Relaxed crystal structures

Pb8Cr7SiO32 (P1), relaxed in r2SCAN:
{"group": "P1", "cell": {"a": 13.534, "b": 7.495, "c": 8.58, "alpha": 90.04, "beta": 125.88, "gamma": 91.03}, "sites": [["Pb", "1a", 0.1114, 0.1272, 0.2897], ["Pb", "1a", 0.385, 0.6344, 0.1986], ["Pb", "1a", 0.3881, 0.8668, 0.6831], ["Pb", "1a", 0.0626, 0.3324, 0.7888], ["Pb", "1a", 0.5391, 0.1405, 0.2245], ["Pb", "1a", 0.8744, 0.6707, 0.1696], ["Pb", "1a", 0.8854, 0.8538, 0.6634], ["Pb", "1a", 0.5497, 0.3707, 0.7013], ["Cr", "1a", 0.1314, 0.6756, 0.1757], ["Si", "1a", 0.3192, 0.1773, 0.2717], ["Cr", "1a", 0.3063, 0.3341, 0.7546], ["Cr", "1a", 0.1409, 0.8503, 0.6844], ["Cr", "1a", 0.6245, 0.6836, 0.1553], ["Cr", "1a", 0.8473, 0.202, 0.2705], ["Cr", "1a", 0.8118, 0.3631, 0.7588], ["Cr", "1a", 0.6337, 0.8559, 0.655], ["O", "1a", 0.026, 0.7073, 0.5933], ["O", "1a", 0.3936, 0.1588, 0.8318], ["O", "1a", 0.4047, 0.3576, 0.3544], ["O", "1a", 0.0569, 0.8684, 0.1174], ["O", "1a", 0.5459, 0.6725, 0.5795], ["O", "1a", 0.9088, 0.1987, 0.8327], ["O", "1a", 0.8885, 0.4093, 0.3344], ["O", "1a", 0.5314, 0.8533, 0.0759], ["O", "1a", 0.0583, 0.5268, 0.2141], ["O", "1a", 0.3744, 0.0354, 0.2031], ["O", "1a", 0.3755, 0.4907, 0.7202], ["O", "1a", 0.1131, 1.0133, 0.7778], ["O", "1a", 0.5659, 0.5264, 0.2127], ["O", "1a", 0.9301, 0.1071, 0.1974], ["O", "1a", 0.8662, 0.5233, 0.6974], ["O", "1a", 0.5671, 1.0077, 0.6994], ["O", "1a", 0.138, 0.6106, -0.0001], ["O", "1a", 0.3057, 0.0945, 0.4394], ["O", "1a", 0.2883, 0.3906, 0.9218], ["O", "1a", 0.1563, 0.9174, 0.5115], ["O", "1a", 0.6388, 0.6172, -0.0126], ["O", "1a", 0.8744, 0.1007, 0.4594], ["O", "1a", 0.7976, 0.4326, 0.9267], ["O", "1a", 0.6508, 0.9206, 0.4882], ["O", "1a", 0.1707, 0.2265, 0.1162], ["O", "1a", 0.2727, 0.7021, 0.3615], ["O", "1a", 0.2697, 0.761, 0.8442], ["O", "1a", 0.1675, 0.2909, 0.5522], ["O", "1a", 0.7053, 0.1836, 0.0992], ["O", "1a", 0.7636, 0.7457, 0.3363], ["O", "1a", 0.7708, 0.8165, 0.8429], ["O", "1a", 0.674, 0.2991, 0.5781]]}

Pb7PdCr8O32 (P1), relaxed in r2SCAN:
{"group": "P1", "cell": {"a": 13.69, "b": 7.442, "c": 8.725, "alpha": 89.69, "beta": 127.04, "gamma": 90.67}, "sites": [["Pd", "1a", 0.1958, 0.2822, 0.3556], ["Pb", "1a", 0.4072, 0.6404, 0.2045], ["Pb", "1a", 0.4099, 0.857, 0.7271], ["Pb", "1a", 0.0741, 0.3723, 0.7522], ["Pb", "1a", 0.6001, 0.1477, 0.2908], ["Pb", "1a", 0.9101, 0.643, 0.2194], ["Pb", "1a", 0.9123, 0.8671, 0.7268], ["Pb", "1a", 0.604, 0.3546, 0.7974], ["Cr", "1a", 0.1592, 0.6609, 0.1962], ["Cr", "1a", 0.3427, 0.1565, 0.2925], ["Cr", "1a", 0.3441, 0.3425, 0.7987], ["Cr", "1a", 0.1617, 0.838, 0.7039], ["Cr", "1a", 0.6608, 0.6635, 0.2013], ["Cr", "1a", 0.8398, 0.1649, 0.3011], ["Cr", "1a", 0.8442, 0.3381, 0.8026], ["Cr", "1a", 0.6567, 0.8334, 0.6991], ["O", "1a", 0.0685, 0.6593, 0.6182], ["O", "1a", 0.4248, 0.1586, 0.8674], ["O", "1a", 0.4429, 0.3176, 0.3634], ["O", "1a", 0.0701, 0.8303, 0.1199], ["O", "1a", 0.5699, 0.6522, 0.6275], ["O", "1a", 0.9284, 0.1601, 0.8694], ["O", "1a", 0.929, 0.3468, 0.3825], ["O", "1a", 0.5725, 0.8416, 0.1228], ["O", "1a", 0.0884, 0.4958, 0.2355], ["O", "1a", 0.3807, -0.0086, 0.2198], ["O", "1a", 0.4193, 0.4989, 0.777], ["O", "1a", 0.1024, 0.991, 0.7604], ["O", "1a", 0.5935, 0.5053, 0.2412], ["O", "1a", 0.8954, 0.0057, 0.2539], ["O", "1a", 0.9102, 0.4964, 0.7589], ["O", "1a", 0.5953, 0.9874, 0.7508], ["O", "1a", 0.1781, 0.6011, 0.0331], ["O", "1a", 0.3346, 0.0991, 0.4725], ["O", "1a", 0.3202, 0.3959, 0.9559], ["O", "1a", 0.1767, 0.91, 0.5439], ["O", "1a", 0.6802, 0.5995, 0.0394], ["O", "1a", 0.8236, 0.1003, 0.4685], ["O", "1a", 0.8251, 0.4008, 0.9656], ["O", "1a", 0.6639, 0.902, 0.5257], ["O", "1a", 0.2005, 0.2333, 0.1309], ["O", "1a", 0.2959, 0.7066, 0.3892], ["O", "1a", 0.3022, 0.7816, 0.8875], ["O", "1a", 0.205, 0.3129, 0.5904], ["O", "1a", 0.6992, 0.2146, 0.1148], ["O", "1a", 0.7976, 0.7101, 0.3921], ["O", "1a", 0.798, 0.7898, 0.8814], ["O", "1a", 0.7052, 0.2935, 0.6125]]}

Pb7PtCr8O32 (P1), relaxed in r2SCAN:
{"group": "P1", "cell": {"a": 13.715, "b": 7.447, "c": 8.745, "alpha": 89.66, "beta": 127.14, "gamma": 90.74}, "sites": [["Pt", "1a", 0.2016, 0.2864, 0.3543], ["Pb", "1a", 0.4062, 0.6425, 0.2004], ["Pb", "1a", 0.41, 0.8598, 0.7278], ["Pb", "1a", 0.0737, 0.3733, 0.7538], ["Pb", "1a", 0.6011, 0.1479, 0.2921], ["Pb", "1a", 0.9099, 0.643, 0.2191], ["Pb", "1a", 0.9116, 0.8673, 0.7266], ["Pb", "1a", 0.6049, 0.3548, 0.7992], ["Cr", "1a", 0.1597, 0.6608, 0.1961], ["Cr", "1a", 0.3426, 0.1558, 0.2898], ["Cr", "1a", 0.3453, 0.3457, 0.7979], ["Cr", "1a", 0.1612, 0.8384, 0.7038], ["Cr", "1a", 0.6612, 0.662, 0.2017], ["Cr", "1a", 0.84, 0.164, 0.3015], ["Cr", "1a", 0.8445, 0.3385, 0.803], ["Cr", "1a", 0.6564, 0.833, 0.6993], ["O", "1a", 0.0685, 0.6593, 0.6182], ["O", "1a", 0.4253, 0.1611, 0.8669], ["O", "1a", 0.4449, 0.3123, 0.3589], ["O", "1a", 0.0679, 0.8266, 0.1179], ["O", "1a", 0.5695, 0.6519, 0.6276], ["O", "1a", 0.928, 0.1603, 0.8687], ["O", "1a", 0.9296, 0.3451, 0.3826], ["O", "1a", 0.5725, 0.8393, 0.123], ["O", "1a", 0.0891, 0.4924, 0.2342], ["O", "1a", 0.3775, -0.0126, 0.2169], ["O", "1a", 0.4232, 0.5025, 0.7836], ["O", "1a", 0.1019, 0.9907, 0.7604], ["O", "1a", 0.5941, 0.503, 0.2403], ["O", "1a", 0.8948, 0.0036, 0.2548], ["O", "1a", 0.9111, 0.4971, 0.7612], ["O", "1a", 0.5954, 0.9867, 0.7517], ["O", "1a", 0.1796, 0.6033, 0.0337], ["O", "1a", 0.3356, 0.0984, 0.4727], ["O", "1a", 0.3174, 0.3967, 0.9502], ["O", "1a", 0.1758, 0.9109, 0.5442], ["O", "1a", 0.6821, 0.5991, 0.0414], ["O", "1a", 0.8234, 0.1006, 0.4685], ["O", "1a", 0.8252, 0.4001, 0.9658], ["O", "1a", 0.6632, 0.9023, 0.5261], ["O", "1a", 0.1998, 0.2352, 0.1251], ["O", "1a", 0.295, 0.7112, 0.389], ["O", "1a", 0.3022, 0.7826, 0.8872], ["O", "1a", 0.2078, 0.3186, 0.5838], ["O", "1a", 0.6996, 0.214, 0.1149], ["O", "1a", 0.7976, 0.7093, 0.3934], ["O", "1a", 0.7977, 0.7893, 0.8813], ["O", "1a", 0.7056, 0.2947, 0.6123]]}

Pb8Cr7OsO32 (P1), relaxed in r2SCAN:
{"group": "P1", "cell": {"a": 13.704, "b": 7.394, "c": 8.743, "alpha": 89.35, "beta": 126.85, "gamma": 90.17}, "sites": [["Pb", "1a", 0.0852, 0.1406, 0.2825], ["Pb", "1a", 0.4069, 0.6313, 0.2051], ["Pb", "1a", 0.4013, 0.8591, 0.7049], ["Pb", "1a", 0.0877, 0.3413, 0.7782], ["Pb", "1a", 0.5925, 0.1412, 0.2689], ["Pb", "1a", 0.9063, 0.6342, 0.2035], ["Pb", "1a", 0.9047, 0.8477, 0.7138], ["Pb", "1a", 0.5894, 0.3525, 0.778], ["Cr", "1a", 0.157, 0.6504, 0.195], ["Os", "1a", 0.3377, 0.1485, 0.2844], ["Cr", "1a", 0.3373, 0.326, 0.796], ["Cr", "1a", 0.1545, 0.8184, 0.6898], ["Cr", "1a", 0.658, 0.6595, 0.1899], ["Cr", "1a", 0.8396, 0.152, 0.2918], ["Cr", "1a", 0.8393, 0.3276, 0.7929], ["Cr", "1a", 0.6506, 0.83, 0.6853], ["O", "1a", 0.0691, 0.6368, 0.6178], ["O", "1a", 0.4282, 0.1481, 0.872], ["O", "1a", 0.4506, 0.3193, 0.3873], ["O", "1a", 0.0555, 0.8141, 0.1047], ["O", "1a", 0.5644, 0.6487, 0.6145], ["O", "1a", 0.9232, 0.143, 0.8654], ["O", "1a", 0.932, 0.3262, 0.3629], ["O", "1a", 0.5726, 0.8425, 0.1129], ["O", "1a", 0.1074, 0.4907, 0.2643], ["O", "1a", 0.3975, 0.0056, 0.1986], ["O", "1a", 0.3973, 0.4856, 0.7454], ["O", "1a", 0.0901, 0.9719, 0.7368], ["O", "1a", 0.5901, 0.5045, 0.2323], ["O", "1a", 0.8978, -0.0099, 0.2424], ["O", "1a", 0.9069, 0.4825, 0.75], ["O", "1a", 0.5846, 0.9876, 0.7264], ["O", "1a", 0.1736, 0.5737, 0.0343], ["O", "1a", 0.3165, 0.13, 0.4676], ["O", "1a", 0.3249, 0.3858, 0.9666], ["O", "1a", 0.1671, 0.8889, 0.5215], ["O", "1a", 0.6742, 0.5926, 0.0259], ["O", "1a", 0.8269, 0.0918, 0.4617], ["O", "1a", 0.8257, 0.3931, 0.9602], ["O", "1a", 0.6644, 0.894, 0.5177], ["O", "1a", 0.18, 0.1488, 0.0937], ["O", "1a", 0.2926, 0.7251, 0.3684], ["O", "1a", 0.2945, 0.7728, 0.8747], ["O", "1a", 0.1981, 0.2755, 0.6151], ["O", "1a", 0.7003, 0.2048, 0.1082], ["O", "1a", 0.796, 0.7007, 0.3783], ["O", "1a", 0.7897, 0.7847, 0.8724], ["O", "1a", 0.7016, 0.2875, 0.6057]]}

Pb8Cr7PoO32 (P1), relaxed in r2SCAN:
{"group": "P1", "cell": {"a": 13.873, "b": 7.493, "c": 8.587, "alpha": 89.31, "beta": 125.91, "gamma": 89.81}, "sites": [["Pb", "1a", 0.0852, 0.1406, 0.2825], ["Pb", "1a", 0.4256, 0.6516, 0.245], ["Pb", "1a", 0.3861, 0.8628, 0.679], ["Pb", "1a", 0.0511, 0.3589, 0.7483], ["Pb", "1a", 0.5991, 0.1287, 0.2843], ["Pb", "1a", 0.9036, 0.643, 0.2226], ["Pb", "1a", 0.9018, 0.8596, 0.7237], ["Pb", "1a", 0.5814, 0.3637, 0.7816], ["Cr", "1a", 0.1407, 0.6679, 0.1823], ["Po", "1a", 0.3282, 0.186, 0.2594], ["Cr", "1a", 0.3388, 0.3129, 0.8374], ["Cr", "1a", 0.1483, 0.818, 0.6999], ["Cr", "1a", 0.6601, 0.6642, 0.211], ["Cr", "1a", 0.8402, 0.1537, 0.3009], ["Cr", "1a", 0.8216, 0.3312, 0.789], ["Cr", "1a", 0.6475, 0.8456, 0.6982], ["O", "1a", 0.0576, 0.6463, 0.6013], ["O", "1a", 0.4152, 0.1312, 0.8715], ["O", "1a", 0.4269, 0.3857, 0.415], ["O", "1a", 0.0525, 0.8439, 0.1259], ["O", "1a", 0.5641, 0.6644, 0.6266], ["O", "1a", 0.9123, 0.1561, 0.8723], ["O", "1a", 0.9233, 0.3332, 0.3628], ["O", "1a", 0.5693, 0.8384, 0.1318], ["O", "1a", 0.0979, 0.5124, 0.264], ["O", "1a", 0.4231, -0.0028, 0.2527], ["O", "1a", 0.3997, 0.4755, 0.7991], ["O", "1a", 0.0838, 0.9686, 0.7485], ["O", "1a", 0.6059, 0.5124, 0.2782], ["O", "1a", 0.9052, -0.0055, 0.2654], ["O", "1a", 0.8741, 0.4813, 0.716], ["O", "1a", 0.5735, 1.0019, 0.721], ["O", "1a", 0.123, 0.6019, -0.0135], ["O", "1a", 0.2992, 0.0933, 0.4469], ["O", "1a", 0.3452, 0.3479, 1.0403], ["O", "1a", 0.1738, 0.8997, 0.5463], ["O", "1a", 0.6691, 0.5902, 0.0404], ["O", "1a", 0.8289, 0.1013, 0.4783], ["O", "1a", 0.8142, 0.4116, 0.9585], ["O", "1a", 0.6719, 0.8987, 0.5361], ["O", "1a", 0.1564, 0.2144, 0.0686], ["O", "1a", 0.2823, 0.7192, 0.3404], ["O", "1a", 0.2771, 0.7553, 0.8892], ["O", "1a", 0.2004, 0.2902, 0.6577], ["O", "1a", 0.704, 0.1913, 0.1131], ["O", "1a", 0.7969, 0.719, 0.3861], ["O", "1a", 0.7787, 0.8075, 0.8943], ["O", "1a", 0.6852, 0.2757, 0.6165]]}

Pb7Cr8PoO32 (P1), relaxed in r2SCAN:
{"group": "P1", "cell": {"a": 13.664, "b": 7.404, "c": 8.621, "alpha": 89.9, "beta": 126.82, "gamma": 90.52}, "sites": [["Po", "1a", 0.1291, 0.1372, 0.3184], ["Pb", "1a", 0.4074, 0.6278, 0.202], ["Pb", "1a", 0.4224, 0.8553, 0.737], ["Pb", "1a", 0.0959, 0.3513, 0.8028], ["Pb", "1a", 0.5947, 0.1413, 0.2739], ["Pb", "1a", 0.9099, 0.646, 0.2173], ["Pb", "1a", 0.9107, 0.8642, 0.7225], ["Pb", "1a", 0.5938, 0.3557, 0.7831], ["Cr", "1a", 0.1633, 0.6694, 0.2064], ["Cr", "1a", 0.3454, 0.1615, 0.2936], ["Cr", "1a", 0.342, 0.3312, 0.7924], ["Cr", "1a", 0.1609, 0.843, 0.6996], ["Cr", "1a", 0.6606, 0.6618, 0.2013], ["Cr", "1a", 0.8484, 0.1728, 0.3046], ["Cr", "1a", 0.844, 0.3394, 0.8062], ["Cr", "1a", 0.6616, 0.8368, 0.6978], ["O", "1a", 0.0669, 0.6718, 0.622], ["O", "1a", 0.4294, 0.1474, 0.8776], ["O", "1a", 0.4368, 0.339, 0.3806], ["O", "1a", 0.087, 0.8641, 0.1515], ["O", "1a", 0.577, 0.6534, 0.6274], ["O", "1a", 0.9353, 0.1633, 0.8859], ["O", "1a", 0.9253, 0.3637, 0.378], ["O", "1a", 0.5688, 0.8378, 0.1205], ["O", "1a", 0.091, 0.5118, 0.2376], ["O", "1a", 0.3891, -0.001, 0.2218], ["O", "1a", 0.4116, 0.4923, 0.7591], ["O", "1a", 0.1115, 0.9997, 0.7687], ["O", "1a", 0.5968, 0.5011, 0.2458], ["O", "1a", 0.921, 0.0299, 0.2624], ["O", "1a", 0.9054, 0.5003, 0.759], ["O", "1a", 0.5934, 0.9919, 0.7383], ["O", "1a", 0.1722, 0.6144, 0.0298], ["O", "1a", 0.3156, 0.0848, 0.4588], ["O", "1a", 0.3124, 0.3898, 0.9532], ["O", "1a", 0.1701, 0.914, 0.5222], ["O", "1a", 0.6764, 0.6005, 0.0338], ["O", "1a", 0.8385, 0.0992, 0.4762], ["O", "1a", 0.8254, 0.4058, 0.9707], ["O", "1a", 0.6757, 0.8998, 0.5281], ["O", "1a", 0.1916, 0.223, 0.1357], ["O", "1a", 0.303, 0.6936, 0.3956], ["O", "1a", 0.2996, 0.7816, 0.8747], ["O", "1a", 0.1963, 0.2888, 0.579], ["O", "1a", 0.7056, 0.2029, 0.116], ["O", "1a", 0.798, 0.715, 0.3889], ["O", "1a", 0.8019, 0.7992, 0.8884], ["O", "1a", 0.7068, 0.2859, 0.6167]]}

Pb7Cr8SnO32 (P1), relaxed in r2SCAN:
{"group": "P1", "cell": {"a": 13.598, "b": 7.44, "c": 8.749, "alpha": 90.32, "beta": 127.21, "gamma": 89.6}, "sites": [["Sn", "1a", 0.0999, 0.106, 0.2984], ["Pb", "1a", 0.4076, 0.6292, 0.2089], ["Pb", "1a", 0.4103, 0.8501, 0.7092], ["Pb", "1a", 0.0857, 0.3538, 0.7748], ["Pb", "1a", 0.588, 0.1294, 0.2723], ["Pb", "1a", 0.9064, 0.6237, 0.2063], ["Pb", "1a", 0.906, 0.853, 0.7051], ["Pb", "1a", 0.5883, 0.3478, 0.772], ["Cr", "1a", 0.16, 0.6648, 0.195], ["Cr", "1a", 0.3349, 0.1558, 0.286], ["Cr", "1a", 0.3354, 0.326, 0.7861], ["Cr", "1a", 0.1575, 0.8292, 0.6906], ["Cr", "1a", 0.6565, 0.6536, 0.1907], ["Cr", "1a", 0.8396, 0.155, 0.2907], ["Cr", "1a", 0.8354, 0.3277, 0.7846], ["Cr", "1a", 0.6579, 0.8269, 0.6902], ["O", "1a", 0.0694, 0.6509, 0.6155], ["O", "1a", 0.4263, 0.1481, 0.8613], ["O", "1a", 0.4233, 0.3351, 0.366], ["O", "1a", 0.0766, 0.8522, 0.1298], ["O", "1a", 0.5721, 0.6456, 0.6179], ["O", "1a", 0.9238, 0.1496, 0.8526], ["O", "1a", 0.9211, 0.3409, 0.3662], ["O", "1a", 0.5659, 0.8318, 0.1151], ["O", "1a", 0.0947, 0.5144, 0.2407], ["O", "1a", 0.4008, -0.0005, 0.2424], ["O", "1a", 0.3962, 0.4824, 0.7362], ["O", "1a", 0.0944, 0.9854, 0.7376], ["O", "1a", 0.5953, 0.4971, 0.2403], ["O", "1a", 0.9149, 0.0055, 0.2571], ["O", "1a", 0.8974, 0.4858, 0.7379], ["O", "1a", 0.5899, 0.9829, 0.7308], ["O", "1a", 0.1682, 0.5989, 0.0216], ["O", "1a", 0.3125, 0.0873, 0.4453], ["O", "1a", 0.3224, 0.3928, 0.9544], ["O", "1a", 0.1726, 0.8956, 0.5223], ["O", "1a", 0.6689, 0.5875, 0.0219], ["O", "1a", 0.8225, 0.0873, 0.4539], ["O", "1a", 0.8224, 0.3909, 0.9542], ["O", "1a", 0.6725, 0.8902, 0.5233], ["O", "1a", 0.1968, 0.2043, 0.0976], ["O", "1a", 0.3028, 0.7023, 0.3804], ["O", "1a", 0.2973, 0.7819, 0.8765], ["O", "1a", 0.1948, 0.2752, 0.6009], ["O", "1a", 0.6997, 0.1917, 0.098], ["O", "1a", 0.7969, 0.7032, 0.3751], ["O", "1a", 0.7982, 0.7852, 0.8795], ["O", "1a", 0.6941, 0.2808, 0.5991]]}

Pb7HgCr8O32 (P1), relaxed in r2SCAN:
{"group": "P1", "cell": {"a": 13.492, "b": 7.478, "c": 8.613, "alpha": 89.96, "beta": 126.15, "gamma": 91.67}, "sites": [["Hg", "1a", 0.0728, 0.1278, 0.2417], ["Pb", "1a", 0.4041, 0.6363, 0.2044], ["Pb", "1a", 0.4125, 0.8398, 0.7224], ["Pb", "1a", 0.0826, 0.3576, 0.7643], ["Pb", "1a", 0.5831, 0.1284, 0.2633], ["Pb", "1a", 0.9093, 0.6455, 0.2021], ["Pb", "1a", 0.9128, 0.8477, 0.7158], ["Pb", "1a", 0.5846, 0.3495, 0.7685], ["Cr", "1a", 0.1554, 0.6503, 0.195], ["Cr", "1a", 0.3445, 0.1579, 0.3139], ["Cr", "1a", 0.3337, 0.3176, 0.786], ["Cr", "1a", 0.1604, 0.8283, 0.6972], ["Cr", "1a", 0.6568, 0.6574, 0.1913], ["Cr", "1a", 0.8436, 0.1769, 0.2918], ["Cr", "1a", 0.8378, 0.3285, 0.7908], ["Cr", "1a", 0.6594, 0.8236, 0.6957], ["O", "1a", 0.066, 0.6507, 0.625], ["O", "1a", 0.4223, 0.1428, 0.8773], ["O", "1a", 0.4232, 0.3449, 0.3539], ["O", "1a", 0.0621, 0.8186, 0.1041], ["O", "1a", 0.5629, 0.6487, 0.6168], ["O", "1a", 0.9232, 0.1511, 0.86], ["O", "1a", 0.9168, 0.3703, 0.3737], ["O", "1a", 0.5676, 0.8323, 0.1158], ["O", "1a", 0.0923, 0.499, 0.2524], ["O", "1a", 0.392, 0.0105, 0.2324], ["O", "1a", 0.4032, 0.4714, 0.7411], ["O", "1a", 0.1038, 0.9846, 0.7547], ["O", "1a", 0.592, 0.4999, 0.239], ["O", "1a", 0.9212, 0.0435, 0.2427], ["O", "1a", 0.9039, 0.4854, 0.7434], ["O", "1a", 0.6122, 0.9744, 0.7722], ["O", "1a", 0.1741, 0.573, 0.0338], ["O", "1a", 0.3787, 0.0992, 0.5209], ["O", "1a", 0.3131, 0.3944, 0.9455], ["O", "1a", 0.1726, 0.8889, 0.5262], ["O", "1a", 0.6713, 0.592, 0.0226], ["O", "1a", 0.8346, 0.0908, 0.4574], ["O", "1a", 0.8255, 0.3946, 0.9617], ["O", "1a", 0.6655, 0.8979, 0.5211], ["O", "1a", 0.1927, 0.1868, 0.1627], ["O", "1a", 0.2936, 0.7147, 0.377], ["O", "1a", 0.2998, 0.7784, 0.8794], ["O", "1a", 0.1972, 0.2654, 0.595], ["O", "1a", 0.7018, 0.2035, 0.1077], ["O", "1a", 0.7957, 0.7123, 0.3759], ["O", "1a", 0.8006, 0.7687, 0.868], ["O", "1a", 0.6975, 0.2817, 0.6043]]}

Pb8Cr7OsO32 (P1), relaxed in r2SCAN:
{"group": "P1", "cell": {"a": 7.469, "b": 8.533, "c": 11.191, "alpha": 87.31, "beta": 89.44, "gamma": 89.05}, "sites": [["Pb", "1a", 0, 0, 0], ["Pb", "1a", 0.0069, 0.5046, 0.4939], ["Pb", "1a", 0.2199, 0.0118, 0.4548], ["Pb", "1a", 0.2266, 0.5199, 0.9813], ["Pb", "1a", 0.5093, 0.6324, 0.3057], ["Pb", "1a", 0.518, 0.1327, 0.8253], ["Pb", "1a", 0.7221, 0.1348, 0.3034], ["Pb", "1a", 0.7333, 0.5996, 0.7899], ["Cr", "1a", 0.0231, 0.7733, 0.2419], ["Cr", "1a", 0.1799, 0.819, 0.7439], ["Cr", "1a", 0.1975, 0.2816, 0.2227], ["Cr", "1a", 0.5301, 0.8652, 0.0596], ["Cr", "1a", 0.5318, 0.3552, 0.544], ["Cr", "1a", 0.6892, 0.8656, 0.5511], ["Cr", "1a", 0.7071, 0.3645, 0.0504], ["Os", "1a", 0.0607, 0.2415, 0.732], ["O", "1a", 0.0009, 0.7654, 0.8201], ["O", "1a", 0.0245, 0.2699, 0.3155], ["O", "1a", 0.0638, 0.7249, 0.1043], ["O", "1a", 0.0834, 0.2285, 0.5737], ["O", "1a", 0.1414, 0.2456, 0.0854], ["O", "1a", 0.1608, 0.7765, 0.6046], ["O", "1a", 0.2034, 0.0177, 0.751], ["O", "1a", 0.2026, 0.7557, 0.3269], ["O", "1a", 0.2428, 0.3045, 0.8186], ["O", "1a", 0.2736, 0.4609, 0.2149], ["O", "1a", 0.3482, 0.7248, 0.8055], ["O", "1a", 0.3517, 0.1574, 0.2748], ["O", "1a", 0.3745, 0.9873, 0.0072], ["O", "1a", 0.3775, 0.4812, 0.4963], ["O", "1a", 0.4585, 0.6838, 0.0692], ["O", "1a", 0.4646, 0.1762, 0.5294], ["O", "1a", 0.5167, 0.8603, 0.46], ["O", "1a", 0.529, 0.3783, 0.9626], ["O", "1a", 0.5799, 0.3757, 0.6862], ["O", "1a", 0.5872, 0.9021, 0.1968], ["O", "1a", 0.628, 0.9265, 0.6804], ["O", "1a", 0.6632, 0.4199, 0.1846], ["O", "1a", 0.702, 0.8803, 0.9668], ["O", "1a", 0.7103, 0.3833, 0.4571], ["O", "1a", 0.7646, 0.1771, 0.0694], ["O", "1a", 0.7705, 0.6842, 0.5771], ["O", "1a", 0.8406, 0.979, 0.4861], ["O", "1a", 0.8643, 0.468, 0.9828], ["O", "1a", 0.8658, 0.6688, 0.306], ["O", "1a", 0.8801, 0.155, 0.8151], ["O", "1a", 0.9626, 0.4435, 0.7069], ["O", "1a", 0.9664, 0.9623, 0.2296]]}

Pb8Cr7OsO32 (P1), relaxed in r2SCAN:
{"group": "P1", "cell": {"a": 13.793, "b": 7.424, "c": 8.882, "alpha": 89.77, "beta": 128.28, "gamma": 88.82}, "sites": [["Pb", "1a", 0.073, 0.1406, 0.2725], ["Pb", "1a", 0.393, 0.625, 0.2174], ["Pb", "1a", 0.382, 0.8398, 0.7252], ["Pb", "1a", 0.0907, 0.3244, 0.834], ["Pb", "1a", 0.5782, 0.1327, 0.2681], ["Pb", "1a", 0.8996, 0.6306, 0.2347], ["Pb", "1a", 0.8956, 0.8591, 0.7172], ["Pb", "1a", 0.5835, 0.3719, 0.7921], ["Cr", "1a", 0.1446, 0.6563, 0.2084], ["Os", "1a", 0.3519, 0.131, 0.355], ["Cr", "1a", 0.3236, 0.3179, 0.8085], ["Cr", "1a", 0.142, 0.8167, 0.7067], ["Cr", "1a", 0.6497, 0.6577, 0.2098], ["Cr", "1a", 0.8246, 0.1546, 0.3009], ["Cr", "1a", 0.8276, 0.3453, 0.7999], ["Cr", "1a", 0.6241, 0.8632, 0.6727], ["O", "1a", 0.0532, 0.6432, 0.6304], ["O", "1a", 0.4113, 0.1326, 0.8845], ["O", "1a", 0.423, 0.3427, 0.4067], ["O", "1a", 0.0496, 0.8332, 0.1258], ["O", "1a", 0.5547, 0.6711, 0.6298], ["O", "1a", 0.9262, 0.1703, 0.8808], ["O", "1a", 0.9059, 0.3363, 0.3607], ["O", "1a", 0.5574, 0.8373, 0.1298], ["O", "1a", 0.0875, 0.4994, 0.2617], ["O", "1a", 0.3904, -0.0194, 0.2428], ["O", "1a", 0.3873, 0.4716, 0.7639], ["O", "1a", 0.0815, 0.9763, 0.7575], ["O", "1a", 0.5888, 0.5006, 0.2552], ["O", "1a", 0.8932, -0.0058, 0.2724], ["O", "1a", 0.8833, 0.5061, 0.7506], ["O", "1a", 0.524, 0.0326, 0.6284], ["O", "1a", 0.1588, 0.5892, 0.0444], ["O", "1a", 0.2897, 0.0743, 0.4775], ["O", "1a", 0.3146, 0.3784, 0.9809], ["O", "1a", 0.154, 0.8816, 0.5412], ["O", "1a", 0.6633, 0.5944, 0.0449], ["O", "1a", 0.8105, 0.0983, 0.4685], ["O", "1a", 0.8136, 0.4099, 0.9654], ["O", "1a", 0.6631, 0.8859, 0.5317], ["O", "1a", 0.193, 0.1972, 0.1446], ["O", "1a", 0.2841, 0.707, 0.3931], ["O", "1a", 0.2849, 0.763, 0.8932], ["O", "1a", 0.1837, 0.2783, 0.6231], ["O", "1a", 0.6815, 0.1909, 0.1052], ["O", "1a", 0.7898, 0.7058, 0.3958], ["O", "1a", 0.7484, 0.8624, 0.8895], ["O", "1a", 0.6901, 0.2905, 0.6161]]}
